Relaxed structures from a DFT study of interstitial O near the interface of amorphous HfO2 on amorphous SiO2

They can include metastable forms and reference structures, such as a clean host or a free molecule. Learned potentials proposed many of the starting structures, and made any amorphous part.

A periodic cell (Hf40O151Si35, net moment 2 μB), relaxed in r2SCAN:
226
Lattice="11 0 0 0 11 0 0 0 24.3671" pbc="T T T"
O 7.003 3.699 0.047
Hf 7.963 7.37 0.14
Hf 3.261 10.849 0.076
Si 7.942 2.376 0.174
O 1.169 3.413 0.685
O 6.97 1.276 0.922
Hf 4.205 7.66 0.925
O 9.255 2.776 1.095
O 1.815 7.441 1.07
Hf 10.46 4.569 1.157
O 6.159 8.074 1.192
O 1.678 0.376 1.289
O 8.944 8.699 1.397
Hf 10.847 10.58 1.435
O 8.647 5.841 1.543
Hf 7.197 10.059 1.463
O 4.023 0.956 1.845
O 3.454 9.391 1.816
O 8.964 0.165 1.935
Hf 2.349 2.194 2.038
O 0.541 5.72 2.381
O 4.149 3.417 2.555
O 3.635 6.733 2.643
Hf 5.64 1.952 2.68
O 0.219 9.085 2.786
O 5.825 10.799 2.94
O 0.07 1.29 2.965
O 7.336 3.038 2.981
Hf 9.161 1.871 3.133
Hf 1.658 7.554 3.107
O 9.755 4.047 3.28
Hf 7.889 4.981 3.265
O 7.515 9.117 3.304
Hf 9.326 8.277 3.356
Hf 3.721 10.461 3.448
O 1.481 3.39 3.559
Hf 4.049 5.103 3.736
O 6.007 5.498 3.75
O 2.536 1.003 3.878
Hf 0.334 4.984 4.315
O 8.133 0.582 4.368
O 8.377 6.675 4.368
O 10.92 7.126 4.372
O 2.758 8.749 4.41
O 5.343 1.706 4.627
O 2.178 5.897 4.628
Hf 6.646 10.077 4.843
Hf 1.081 1.826 4.963
O 9.984 2.257 5.198
O 4.662 10.185 5.216
O 9.279 9.112 5.27
O 3.841 3.868 5.377
O 7.661 4.427 5.504
O 6.121 8.157 5.456
O 4.466 6.276 5.622
O 0.268 0.054 5.681
Hf 6.543 6.216 5.772
O 1.26 3.796 5.862
O 10.204 5.283 6.035
Hf 9.181 0.289 6.074
Hf 4.091 8.384 6.091
Hf 9.838 7.313 6.161
Hf 4.442 2.166 6.326
O 2.417 1.588 6.6
Hf 9.104 3.579 6.587
Hf 2.802 5.194 6.617
O 7.281 10.626 6.696
O 8.09 6.816 7.078
O 0.459 8.018 7.125
O 8.381 1.803 7.169
Hf 0.799 10.051 7.287
O 2.75 9.692 7.38
O 4.883 0.541 7.543
O 3.188 7.031 7.485
O 5.912 2.865 7.581
O 0.066 3.123 7.849
O 9.769 10.283 7.78
O 5.078 8.745 7.883
O 3.418 3.676 7.953
O 1.272 5.519 8.011
O 5.868 5.762 8.021
Hf 6.764 0.96 8.224
Hf 1.862 2.228 8.487
O 8.835 4.223 8.501
O 0.817 0.511 8.693
Hf 1.684 7.421 8.796
Hf 7.819 6.033 8.944
Hf 4.04 10.308 8.949
Hf 5.127 3.988 9.223
Hf 10.845 4.644 9.226
O 9.809 6.476 9.289
Hf 4.918 7.357 9.311
O 3.32 1.243 9.492
O 8.44 1.125 9.649
O 0.441 8.951 9.566
O 6.112 10.431 9.595
O 3.201 8.462 9.689
O 6.953 7.584 9.801
Hf 10.061 10.81 9.751
O 3.835 5.757 9.901
O 5.974 2.192 10.04
O 1.387 3.509 10.229
O 6.88 4.627 10.173
O 1.095 6.26 10.489
Hf 7.992 2.92 10.563
O 9.066 9.246 10.655
O 9.87 3.684 10.871
Hf 10.433 7.682 10.906
O 3.998 3.611 10.99
Hf 7.06 9.338 11.006
O 10.819 0.874 11.182
O 5.144 8.303 11.283
O 3.907 10.559 11.253
Hf 4.215 1.642 11.377
Hf 2.622 5.048 11.432
Hf 0.296 2.597 11.888
O 9.036 6.632 11.944
O 7.38 10.894 12.145
Si 4.204 9.281 12.196
O 2.388 1.876 12.319
O 7.859 2.449 12.425
O 0.391 7.977 12.568
O 5.449 1.547 12.89
O 1.061 4.352 12.938
Si 7.02 1.187 13.032
O 3.528 5.896 12.962
O 7.303 8.21 12.986
O 2.969 8.677 13.038
Si 8.448 7.077 13.359
O 5.258 9.739 13.38
Si 1.887 1.436 13.837
O 0.359 1.92 13.777
O 2.037 10.866 14.002
Si 0.106 7.661 14.119
Si 6.196 8.674 14.147
O 7.763 5.903 14.223
O 9.684 4.182 14.259
Si 4.353 6.041 14.34
O 9.505 7.852 14.322
Si 0.282 4.594 14.395
O 5.384 7.314 14.392
Si 2.368 9.361 14.397
O 7.464 0.922 14.562
O 5.114 4.622 14.579
O 0.471 6.178 14.595
O 2.841 2.196 14.873
O 1.028 8.672 14.962
Si 8.462 4.781 15.174
O 7.073 9.392 15.299
O 3.464 9.325 15.583
O 3.473 6.293 15.694
O 7.264 3.84 15.768
O 0.765 3.932 15.785
Si 7.673 10.872 15.751
Si 5.64 3.939 15.961
O 4.976 2.486 16.272
O 9.209 10.947 16.285
Si 3.424 2.032 16.373
O 9.231 5.444 16.432
O 0.311 1.502 16.829
O 3.103 0.542 16.884
O 6.797 0.305 17.026
Si 0.921 3.006 17.098
Si 3.37 9.972 17.067
O 5.087 4.87 17.188
Si 4.195 6.238 17.156
O 2.524 2.96 17.354
O 5.279 7.417 17.397
Si 10.027 0.722 17.465
O 4.746 9.893 17.833
Si 8.95 5.79 17.983
O 2.336 9.101 17.953
O 7.566 6.55 18.073
O 9.172 1.883 18.246
Si 6.191 10.405 18.203
O 3.077 6.503 18.294
O 0.187 3.545 18.447
O 10.129 6.722 18.549
Si 6.436 7.557 18.526
O 7.05 9.06 18.49
O 10.436 10.656 18.616
O 8.758 4.429 18.822
Si 2.597 7.894 19.022
Si 9.725 3.175 19.076
O 6.072 0.298 19.513
O 1.254 7.56 19.794
Si 10.689 7.306 19.945
O 5.927 7.16 20.014
O 3.674 8.414 20.121
Si 10.019 10.327 20.157
O 10.016 8.724 20.348
O 8.526 10.848 20.476
Si 7.103 0.566 20.701
O 9.726 2.924 20.691
O 7.261 2.158 20.787
Si 4.746 7.618 21.036
O 0.055 0.096 21.14
O 10.428 6.196 21.1
Si 8.406 2.901 21.642
O 3.971 6.349 21.663
O 6.409 0.041 22.044
O 7.829 4.359 22.009
O 5.421 8.573 22.169
Si 0.697 0.61 22.532
O 0.889 2.24 22.63
O 5.181 4.253 22.616
Si 10.582 6.438 22.696
O 2.551 4.313 22.816
Si 3.901 5.236 22.847
O 2.137 10.969 22.794
O 1.043 7.158 22.876
Si 6.124 9.783 22.982
O 8.554 2.067 23.052
Si 6.668 4.642 23.115
O 9.405 7.383 23.207
O 6.743 6.172 23.527
Si 1.93 3.038 23.592
O 10.526 5.119 23.65
O 10.628 0.252 23.766
O 3.079 8.74 23.756
O 7.48 9.35 23.77
Si 1.576 8.156 24.012
O 5.236 10.33 24.233
O 3.064 2.081 24.263
O 4.007 5.989 24.259
O 0.458 9.277 24.365

A periodic cell (Hf40O151Si35, charge -2), relaxed in r2SCAN:
226
Lattice="11 0 0 0 11 0 0 0 24.3671" pbc="T T T"
O 7.029 3.614 0.078
Si 8.074 2.366 0.202
Hf 8.239 7.162 0.202
O 9.095 5.321 0.332
Hf 3.334 10.784 0.255
O 0.918 8.661 0.437
O 1.364 3.183 0.469
Hf 10.754 4.645 0.931
Hf 4.349 7.59 0.923
O 7.144 1.208 0.953
O 9.419 2.722 1.066
O 6.211 8.104 1.208
Hf 10.818 10.249 1.192
O 1.577 0.328 1.296
O 9.091 8.839 1.268
Hf 7.281 10.019 1.395
O 3.98 0.921 1.88
O 3.431 9.281 1.887
O 9.245 0.196 2.039
Hf 2.296 2.22 2.125
O 0.589 6.01 2.233
O 8.376 6.61 2.24
O 4.333 3.346 2.462
O 3.441 6.705 2.505
Hf 5.76 1.926 2.701
O 0.18 9.073 2.898
O 5.817 10.765 2.914
O 7.452 3.03 2.975
O 0.356 1.907 3.087
Hf 9.291 1.945 3.066
O 1.97 3.937 3.18
O 9.808 4.214 3.194
Hf 1.603 7.644 3.196
O 7.564 9.14 3.235
Hf 9.27 8.15 3.279
Hf 7.876 5.042 3.395
Hf 3.713 10.486 3.495
Hf 3.872 4.997 3.617
O 5.927 5.429 3.747
O 2.591 1.098 3.984
Hf 0.377 5.03 4.23
O 8.125 0.611 4.324
O 10.848 7.096 4.393
O 2.709 8.822 4.476
O 5.385 1.706 4.637
O 2.131 6.073 4.671
O 8.267 6.689 4.66
Hf 6.678 10.049 4.793
Hf 1.061 1.896 5.058
O 9.941 2.258 5.207
O 4.683 10.181 5.208
O 9.198 9.102 5.299
O 3.872 3.898 5.363
O 7.611 4.393 5.539
O 6.086 8.152 5.45
O 4.402 6.311 5.616
O 0.254 0.108 5.688
O 1.248 3.822 5.674
Hf 6.462 6.199 5.789
Hf 9.139 0.303 6.024
O 10.175 5.267 6.031
Hf 4.069 8.37 6.093
Hf 9.7 7.29 6.172
Hf 4.429 2.181 6.305
Hf 2.71 5.174 6.547
Hf 9.101 3.59 6.585
O 2.42 1.611 6.657
O 7.24 10.634 6.669
O 0.4 8.001 7.133
O 8.343 1.8 7.164
O 7.994 6.796 7.18
Hf 0.748 10.021 7.251
O 2.709 9.688 7.369
O 4.844 0.54 7.535
O 3.146 7.004 7.502
O 5.871 2.859 7.595
O 9.739 10.304 7.771
O 5.038 8.736 7.889
O 0.002 3.04 7.984
O 3.365 3.691 7.958
O 1.219 5.49 8.03
O 5.789 5.733 8.084
Hf 6.739 0.943 8.19
Hf 1.816 2.218 8.502
O 8.774 4.197 8.528
O 0.836 0.444 8.697
Hf 1.63 7.396 8.769
Hf 3.981 10.311 8.925
Hf 7.768 5.999 9
Hf 5.062 3.98 9.215
Hf 10.803 4.609 9.233
O 9.755 6.45 9.331
Hf 4.854 7.348 9.311
O 3.296 1.246 9.511
O 8.393 1.09 9.649
O 0.384 8.933 9.583
O 6.07 10.418 9.582
O 3.145 8.466 9.685
Hf 10.046 10.789 9.725
O 6.888 7.563 9.836
O 3.775 5.76 9.934
O 5.926 2.172 10.054
O 6.819 4.592 10.214
O 1.359 3.523 10.28
Hf 7.95 2.895 10.538
O 1.057 6.27 10.511
O 9.025 9.24 10.652
O 9.816 3.68 10.905
Hf 10.399 7.67 10.903
O 3.955 3.611 11.014
Hf 7.016 9.334 10.97
O 10.787 0.879 11.161
O 5.096 8.302 11.302
O 3.869 10.564 11.265
Hf 4.192 1.644 11.367
Hf 2.57 5.05 11.425
Hf 0.249 2.595 11.88
O 8.995 6.626 11.963
Si 4.157 9.285 12.198
O 7.306 10.863 12.165
O 2.349 1.85 12.325
O 7.824 2.42 12.413
O 0.332 7.975 12.593
O 5.403 1.55 12.915
Si 6.971 1.177 13.025
O 1.02 4.341 12.956
O 3.464 5.906 12.982
O 7.255 8.206 12.996
O 2.909 8.685 13.032
Si 8.399 7.076 13.365
O 5.188 9.733 13.409
Si 1.834 1.425 13.829
O 0.31 1.917 13.781
O 1.947 10.855 14.04
Si 0.051 7.644 14.134
Si 6.147 8.672 14.145
O 9.634 4.154 14.239
O 7.711 5.888 14.216
Si 4.304 6.042 14.34
Si 0.23 4.574 14.39
O 5.345 7.306 14.406
O 9.45 7.839 14.35
Si 2.312 9.35 14.396
O 7.422 0.922 14.562
O 5.06 4.617 14.573
O 0.401 6.157 14.615
O 2.79 2.179 14.874
O 0.995 8.635 14.986
Si 8.408 4.749 15.14
O 7.022 9.391 15.305
O 3.433 9.327 15.563
O 7.214 3.8 15.729
O 3.443 6.287 15.712
Si 7.653 10.862 15.732
O 0.704 3.911 15.785
Si 5.598 3.924 15.942
O 9.207 10.924 16.222
O 4.933 2.476 16.267
Si 3.381 2.026 16.366
O 9.164 5.389 16.413
O 0.297 1.466 16.825
O 3.09 0.54 16.898
O 6.842 0.304 17.049
Si 3.385 9.973 17.043
Si 0.877 2.983 17.089
O 5.077 4.859 17.181
Si 4.189 6.23 17.159
O 2.481 2.955 17.349
Si 10.007 0.671 17.431
O 5.277 7.408 17.392
O 4.776 9.9 17.778
O 2.38 9.104 17.949
Si 8.898 5.707 17.968
O 7.559 6.539 18.088
O 9.154 1.818 18.231
Si 6.204 10.407 18.212
O 3.084 6.489 18.309
O 0.131 3.516 18.431
O 10.128 6.561 18.525
Si 6.424 7.543 18.534
O 7.037 9.047 18.513
O 10.389 10.569 18.552
O 8.667 4.337 18.783
Si 2.592 7.889 19.013
Si 9.678 3.119 19.065
O 6.05 0.305 19.515
O 1.177 7.624 19.644
Si 10.656 7.236 19.89
O 5.892 7.123 20
Si 9.944 10.212 20.081
O 3.631 8.364 20.167
O 9.853 8.608 20.215
O 8.496 10.831 20.422
Si 7.086 0.557 20.715
O 9.712 2.893 20.674
O 7.256 2.148 20.814
O 10.541 6.174 21.097
Si 4.737 7.564 21.062
O 0.04 10.877 21.068
Si 8.409 2.901 21.663
O 3.983 6.282 21.682
O 7.889 4.371 22.046
O 6.407 10.994 22.041
O 5.432 8.552 22.144
O 1.164 7.668 22.378
Si 0.524 0.326 22.545
O 1.07 1.863 22.5
O 5.306 4.261 22.646
Si 10.898 6.613 22.641
O 2.745 4.036 22.678
Si 3.955 5.132 22.855
O 1.842 10.322 22.91
O 8.612 2.061 23.043
Si 6.17 9.726 22.996
Si 6.771 4.663 23.21
O 9.655 7.438 23.21
Si 2.112 2.737 23.418
Si 1.731 8.703 23.435
O 0.433 5.424 23.578
O 6.751 6.207 23.608
O 7.527 9.285 23.737
O 10.485 10.979 23.696
O 3.304 8.631 23.812
O 3.241 1.689 23.911
O 3.941 5.906 24.267
O 5.3 10.314 24.257

A periodic cell (Hf40O151Si35, charge -2), relaxed in r2SCAN:
226
Lattice="11 0 0 0 11 0 0 0 24.3671" pbc="T T T"
O 7.027 3.638 0.056
Si 8.045 2.372 0.19
Hf 8.243 7.154 0.231
Hf 3.379 10.767 0.191
O 9.102 5.313 0.39
O 1.419 3.15 0.48
O 0.894 8.685 0.468
O 7.079 1.245 0.934
Hf 10.755 4.599 0.945
Hf 4.381 7.583 0.895
O 9.4 2.701 1.056
O 1.64 0.279 1.221
O 6.25 8.058 1.192
O 9.119 8.815 1.29
Hf 10.812 10.292 1.269
Hf 7.301 10.039 1.392
O 3.987 0.927 1.843
O 3.478 9.264 1.86
O 9.097 0.152 1.972
Hf 2.221 2.082 2.111
O 0.664 5.906 2.26
O 8.392 6.6 2.279
O 4.234 3.389 2.53
O 3.48 6.683 2.48
Hf 5.712 1.96 2.682
O 0.199 9.064 2.919
O 5.838 10.795 2.912
O 0.242 1.519 2.978
Hf 9.266 1.904 3.045
O 7.412 3.054 2.963
O 9.818 4.174 3.202
Hf 1.615 7.603 3.178
O 7.554 9.132 3.241
Hf 9.272 8.154 3.295
O 1.619 3.532 3.409
Hf 7.924 5.025 3.424
Hf 3.748 10.448 3.468
Hf 4.012 5.073 3.679
O 5.972 5.476 3.771
O 2.583 1.003 3.957
O 8.158 0.615 4.326
Hf 0.369 5.005 4.299
O 10.882 7.088 4.395
O 2.754 8.763 4.453
O 5.391 1.72 4.628
O 2.181 5.993 4.608
O 8.299 6.702 4.693
Hf 6.699 10.066 4.796
Hf 1.114 1.996 4.967
O 9.993 2.321 5.176
O 4.704 10.176 5.197
O 9.229 9.121 5.293
O 3.868 3.886 5.357
O 6.121 8.164 5.472
O 0.284 0.163 5.644
O 7.64 4.405 5.557
O 4.444 6.299 5.624
O 1.25 3.873 5.824
Hf 6.523 6.228 5.842
Hf 9.193 0.32 6.012
O 10.18 5.297 6.062
Hf 4.1 8.373 6.096
Hf 9.734 7.327 6.187
Hf 4.455 2.185 6.304
O 2.428 1.633 6.612
Hf 9.136 3.596 6.606
Hf 2.73 5.166 6.571
O 7.282 10.644 6.668
O 0.438 8.044 7.129
O 8.385 1.806 7.15
O 8.037 6.839 7.216
Hf 0.812 10.073 7.177
O 2.763 9.709 7.341
O 4.876 0.544 7.526
O 3.144 7.026 7.48
O 5.904 2.865 7.594
O 9.802 10.311 7.741
O 5.068 8.735 7.896
O 10.998 3.039 8.028
O 3.401 3.696 7.959
O 1.241 5.508 8.059
O 5.832 5.749 8.087
Hf 6.775 0.947 8.185
Hf 1.835 2.234 8.469
O 8.791 4.21 8.542
O 0.89 0.443 8.664
Hf 1.644 7.423 8.771
Hf 4.007 10.326 8.919
Hf 7.8 6.012 9.029
Hf 5.098 3.986 9.222
Hf 10.827 4.621 9.256
O 9.784 6.462 9.35
Hf 4.88 7.362 9.327
O 3.317 1.265 9.498
O 8.422 1.087 9.638
O 0.406 8.944 9.615
O 6.092 10.429 9.581
O 3.167 8.482 9.675
Hf 10.098 10.774 9.7
O 3.804 5.767 9.928
O 6.908 7.57 9.86
O 5.954 2.179 10.052
O 6.846 4.596 10.226
O 1.39 3.538 10.283
Hf 7.978 2.89 10.538
O 1.086 6.292 10.53
O 9.046 9.252 10.647
O 9.839 3.686 10.918
Hf 10.425 7.681 10.924
O 3.985 3.621 11.013
Hf 7.043 9.351 10.974
O 10.83 0.889 11.122
O 5.112 8.317 11.304
O 3.885 10.576 11.262
Hf 4.211 1.654 11.362
Hf 2.593 5.06 11.425
Hf 0.28 2.596 11.872
O 9.011 6.637 11.975
Si 4.172 9.299 12.2
O 7.325 10.869 12.178
O 2.375 1.854 12.327
O 7.849 2.421 12.414
O 0.345 7.993 12.615
O 5.422 1.56 12.911
Si 6.988 1.187 13.033
O 1.04 4.345 12.958
O 3.485 5.912 12.985
O 7.272 8.217 13.003
O 2.923 8.693 13.029
Si 8.412 7.084 13.377
O 5.201 9.745 13.413
Si 1.851 1.425 13.828
O 0.326 1.915 13.771
O 1.955 10.855 14.037
Si 6.159 8.683 14.148
O 9.648 4.159 14.24
O 7.725 5.895 14.227
Si 0.063 7.648 14.153
Si 4.322 6.049 14.344
Si 0.245 4.575 14.39
O 5.359 7.316 14.408
O 9.461 7.843 14.368
Si 2.323 9.351 14.395
O 7.433 0.933 14.573
O 5.08 4.624 14.579
O 0.415 6.158 14.62
O 2.804 2.177 14.877
O 1.012 8.636 15.001
Si 8.425 4.753 15.147
O 7.033 9.402 15.31
O 3.445 9.332 15.56
O 7.23 3.806 15.737
O 3.46 6.291 15.716
Si 7.667 10.87 15.741
O 0.718 3.906 15.783
Si 5.614 3.927 15.947
O 9.223 10.923 16.228
O 4.949 2.477 16.266
Si 3.397 2.027 16.368
O 9.188 5.388 16.419
O 0.314 1.463 16.829
O 3.106 0.543 16.903
Si 3.396 9.974 17.04
O 6.863 0.309 17.063
Si 0.892 2.981 17.09
O 5.085 4.855 17.188
Si 4.202 6.23 17.165
O 2.497 2.957 17.349
Si 10.023 0.671 17.437
O 5.297 7.401 17.397
O 4.795 9.89 17.757
Si 8.926 5.712 17.973
O 2.392 9.108 17.95
O 7.588 6.546 18.089
O 9.166 1.823 18.224
Si 6.213 10.405 18.213
O 3.095 6.495 18.311
O 0.148 3.514 18.433
O 10.158 6.564 18.53
Si 6.445 7.54 18.537
O 7.048 9.047 18.52
O 10.405 10.578 18.568
O 8.69 4.344 18.791
Si 2.609 7.896 19.018
Si 9.693 3.118 19.065
O 6.033 0.297 19.518
O 1.2 7.635 19.668
Si 10.678 7.237 19.901
O 5.914 7.114 20.002
Si 9.941 10.21 20.09
O 3.662 8.374 20.159
O 9.865 8.605 20.221
O 8.482 10.818 20.403
Si 7.079 0.55 20.71
O 9.72 2.876 20.671
O 7.255 2.141 20.806
O 10.556 6.166 21.099
Si 4.753 7.56 21.057
O 0.002 10.881 21.107
Si 8.412 2.89 21.654
O 3.979 6.282 21.66
O 7.908 4.369 22.027
O 6.415 10.979 22.041
O 5.454 8.531 22.154
O 1.16 7.637 22.424
O 1.057 1.862 22.518
Si 0.51 0.324 22.578
O 5.321 4.272 22.605
O 2.756 4.03 22.669
Si 10.893 6.58 22.655
Si 3.965 5.13 22.831
O 1.825 10.306 22.905
O 8.597 2.053 23.038
Si 6.212 9.703 22.993
Si 6.781 4.675 23.178
O 9.649 7.399 23.222
Si 2.143 2.718 23.403
Si 1.705 8.701 23.465
O 0.414 5.371 23.581
O 6.778 6.216 23.578
O 7.571 9.283 23.737
O 3.284 1.648 23.812
O 3.292 8.629 23.804
O 10.496 10.995 23.756
O 3.961 5.903 24.241
O 5.343 10.272 24.265

A periodic cell (Hf40O151Si35), relaxed in r2SCAN:
226
Lattice="11 0 0 0 11 0 0 0 24.3671" pbc="T T T"
O 7.046 3.721 0.081
Si 7.986 2.392 0.192
Hf 8.059 7.356 0.157
O 0.699 8.788 0.317
Hf 3.351 10.837 0.254
O 1.208 3.319 0.61
O 7.02 1.276 0.934
Hf 4.337 7.659 0.922
O 9.296 2.794 1.106
Hf 10.559 4.583 1.193
O 6.256 8.029 1.236
O 1.632 0.266 1.289
Hf 10.811 10.366 1.277
O 9.052 8.74 1.376
O 8.709 5.862 1.546
Hf 7.267 10.09 1.476
O 3.998 0.917 1.899
O 3.426 9.306 1.905
O 9.041 0.149 1.961
Hf 2.225 2.121 2.091
O 0.64 5.887 2.272
O 4.198 3.397 2.528
O 3.465 6.723 2.49
Hf 5.674 1.971 2.717
O 0.197 1.492 2.948
O 0.245 9.086 2.893
O 5.851 10.794 2.933
O 7.394 3.023 3.005
Hf 9.252 1.879 3.109
O 9.83 4.125 3.243
Hf 1.672 7.631 3.249
Hf 7.903 4.987 3.266
O 7.566 9.124 3.284
O 1.581 3.516 3.426
Hf 9.366 8.273 3.387
Hf 3.736 10.479 3.528
Hf 4.013 5.085 3.685
O 5.986 5.507 3.671
O 2.556 1.028 3.941
Hf 0.398 5.01 4.337
O 8.188 0.584 4.354
O 8.386 6.678 4.361
O 10.948 7.125 4.417
O 2.751 8.79 4.498
O 5.353 1.694 4.639
O 2.207 5.995 4.606
Hf 6.7 10.073 4.845
Hf 1.119 1.995 4.998
O 9.998 2.319 5.186
O 4.714 10.174 5.23
O 3.889 3.892 5.335
O 9.297 9.108 5.277
O 7.665 4.436 5.47
O 6.165 8.157 5.453
O 4.478 6.296 5.595
O 0.295 0.164 5.674
O 1.274 3.889 5.832
Hf 6.538 6.21 5.758
O 10.19 5.312 6.037
Hf 9.21 0.344 6.073
Hf 4.133 8.371 6.14
Hf 9.829 7.316 6.211
Hf 4.45 2.201 6.348
O 2.426 1.642 6.621
Hf 9.115 3.614 6.594
Hf 2.762 5.16 6.6
O 7.309 10.641 6.692
O 8.066 6.819 7.083
O 0.468 8.043 7.129
O 8.377 1.833 7.152
Hf 0.837 10.084 7.223
O 2.785 9.716 7.355
O 4.891 0.557 7.536
O 3.159 7.028 7.463
O 5.923 2.885 7.589
O 9.809 10.303 7.752
O 3.428 3.685 7.941
O 5.094 8.742 7.898
O 0 3.055 8
O 1.263 5.51 8.042
O 5.857 5.77 8.036
Hf 6.774 0.972 8.223
Hf 1.829 2.245 8.503
O 8.801 4.243 8.501
O 0.883 0.467 8.683
Hf 1.672 7.42 8.796
Hf 7.806 6.042 8.959
Hf 4.031 10.335 8.95
Hf 5.122 4 9.234
Hf 10.828 4.632 9.241
O 9.8 6.495 9.271
Hf 4.906 7.363 9.336
O 3.328 1.267 9.498
O 8.44 1.119 9.64
O 0.431 8.947 9.59
O 6.103 10.443 9.592
O 3.192 8.48 9.671
Hf 10.093 10.797 9.725
O 6.939 7.594 9.817
O 3.816 5.767 9.903
O 5.974 2.198 10.042
O 6.871 4.633 10.189
O 1.391 3.532 10.267
O 1.085 6.279 10.508
Hf 7.981 2.913 10.565
O 9.061 9.263 10.648
O 9.845 3.704 10.897
Hf 10.423 7.683 10.907
O 3.997 3.626 11
Hf 7.058 9.352 10.998
O 10.838 0.9 11.134
O 5.129 8.316 11.29
O 3.895 10.571 11.256
Hf 4.197 1.657 11.385
Hf 2.598 5.056 11.428
Hf 0.274 2.612 11.892
O 9.004 6.639 11.926
Si 4.185 9.293 12.199
O 7.355 10.892 12.16
O 2.373 1.873 12.33
O 7.851 2.441 12.431
O 0.359 7.964 12.587
O 5.432 1.558 12.901
Si 7 1.19 13.041
O 1.052 4.349 12.958
O 3.502 5.918 12.953
O 7.28 8.214 12.987
O 2.942 8.684 13.028
Si 8.417 7.068 13.345
O 5.228 9.741 13.395
Si 1.852 1.426 13.836
O 0.325 1.908 13.772
O 1.991 10.856 14.009
Si 0.074 7.644 14.134
Si 6.17 8.671 14.147
O 9.661 4.167 14.234
O 7.725 5.875 14.182
Si 4.327 6.04 14.326
O 9.469 7.823 14.331
Si 0.256 4.583 14.401
O 5.366 7.305 14.394
Si 2.337 9.351 14.392
O 7.439 0.919 14.574
O 5.07 4.608 14.552
O 0.439 6.164 14.623
O 2.793 2.183 14.886
O 1.007 8.654 14.972
Si 8.417 4.746 15.127
O 7.039 9.386 15.309
O 3.446 9.323 15.569
O 7.222 3.792 15.706
O 3.445 6.282 15.682
O 0.716 3.908 15.794
Si 7.646 10.861 15.755
Si 5.605 3.916 15.925
O 4.936 2.472 16.265
O 9.187 10.918 16.281
Si 3.385 2.018 16.379
O 9.15 5.398 16.41
O 0.284 1.471 16.846
O 3.082 0.528 16.898
O 6.789 0.3 17.046
Si 0.882 2.983 17.103
Si 4.183 6.22 17.133
Si 3.36 9.957 17.056
O 5.085 4.861 17.156
O 2.485 2.943 17.366
O 5.24 7.424 17.374
Si 10 0.683 17.467
O 4.73 9.883 17.836
O 2.334 9.073 17.934
Si 8.849 5.72 17.957
O 7.471 6.485 18.072
Si 6.175 10.39 18.21
O 9.139 1.83 18.258
O 3.087 6.46 18.293
O 0.134 3.523 18.446
O 10.016 6.653 18.523
Si 6.389 7.546 18.51
O 7.033 9.037 18.481
O 10.395 10.61 18.619
O 8.673 4.358 18.799
Si 2.557 7.847 18.985
Si 9.677 3.137 19.07
O 6.031 0.262 19.537
O 1.155 7.478 19.604
Si 10.613 7.244 19.892
O 5.867 7.176 20.003
Si 9.943 10.251 20.138
O 3.571 8.364 20.156
O 9.918 8.649 20.299
O 8.468 10.803 20.486
Si 7.059 0.541 20.725
O 9.691 2.904 20.689
O 7.224 2.132 20.81
Si 4.694 7.597 21.041
O 10.388 6.136 21.064
O 10.981 10.974 21.161
Si 8.374 2.895 21.644
O 3.956 6.314 21.686
O 7.81 4.363 22.003
O 6.368 0.017 22.078
O 1.21 8.012 22.114
O 5.381 8.559 22.18
Si 0.476 0.471 22.61
O 1.011 2.011 22.579
O 5.201 4.263 22.681
Si 10.549 6.279 22.667
O 2.605 4.189 22.82
Si 3.891 5.209 22.879
O 1.159 6.74 22.9
O 1.833 10.495 22.946
Si 6.142 9.736 23.003
O 8.545 2.082 23.054
Si 6.693 4.659 23.151
O 9.508 7.348 23.215
Si 1.652 8.871 23.427
Si 1.98 2.89 23.549
O 6.789 6.196 23.549
O 10.471 4.979 23.622
O 10.481 0.161 23.812
O 7.514 9.309 23.759
O 3.2 8.716 23.867
O 3.094 1.873 24.162
O 3.974 5.999 24.278
O 5.297 10.257 24.313
